Relaxed structures from a DFT study of the gas-phase silylation RuF5 + SiH4 → Ru(SiH3)F4 + HF

They can include metastable forms and fragments. Learned potentials proposed many of the starting structures.

The reactants' complex (5 F, 4 H, 1 Ru and 1 Si atoms, quartet), relaxed in ωB97X-D3(BJ):
11
pbc="F F F"
Ru 0.043 0.842 0.909
F -1.487 1.523 0.154
F -0.941 0.164 2.295
F 1.519 -0.074 1.505
F 0.966 1.271 -0.639
F 0.469 2.371 1.764
Si -0.07 -1.217 -1.294
H -0.449 -0.744 0.134
H -0.663 -0.263 -2.242
H -0.779 -2.514 -1.254
H 1.393 -1.358 -1.331
